Relaxed crystal structures

HfPdGe (F-43m), relaxed in r2SCAN:
{"group": "F-43m", "cell": {"a": 6.1}, "sites": [["Hf", "4a", 0, 0, 0], ["Pd", "4c", 0.25, 0.25, 0.25], ["Ge", "4b", 0.5, 0.5, 0.5]]}

HfRhAs (Pnma), relaxed in r2SCAN:
{"group": "Pnma", "cell": {"a": 6.578, "b": 3.901, "c": 7.565}, "sites": [["Hf", "4c", 0.03, 0.25, 0.685], ["Rh", "4c", 0.1421, 0.25, 0.0646], ["As", "4c", 0.7527, 0.25, 0.1213]]}

HfAuGa (Pnma), relaxed in r2SCAN:
{"group": "Pnma", "cell": {"a": 6.708, "b": 4.03, "c": 7.831}, "sites": [["Hf", "4c", 0.0295, 0.25, 0.6798], ["Au", "4c", 0.147, 0.25, 0.0606], ["Ga", "4c", 0.7474, 0.25, 0.1251]]}

HfPdSi (Pnma), relaxed in r2SCAN:
{"group": "Pnma", "cell": {"a": 6.571, "b": 3.869, "c": 7.563}, "sites": [["Hf", "4c", 0.0274, 0.25, 0.6792], ["Pd", "4c", 0.1425, 0.25, 0.0622], ["Si", "4c", 0.7587, 0.25, 0.1239]]}

HfPdGe (P-62m), relaxed in r2SCAN:
{"group": "P-62m", "cell": {"a": 6.759, "c": 3.832}, "sites": [["Hf", "3g", 0.5884, 0, 0.5], ["Pd", "3f", 0.2596, 0, 0], ["Ge", "2c", "1/3", "2/3", 0], ["Ge", "1b", 0, 0, 0.5]]}

HfPdGe (P63mc), relaxed in r2SCAN:
{"group": "P6_3mc", "cell": {"a": 4.269, "c": 6.631}, "sites": [["Hf", "2a", 0, 0, 0], ["Pd", "2b", "1/3", "2/3", 0.1745], ["Ge", "2b", "1/3", "2/3", 0.7778]]}
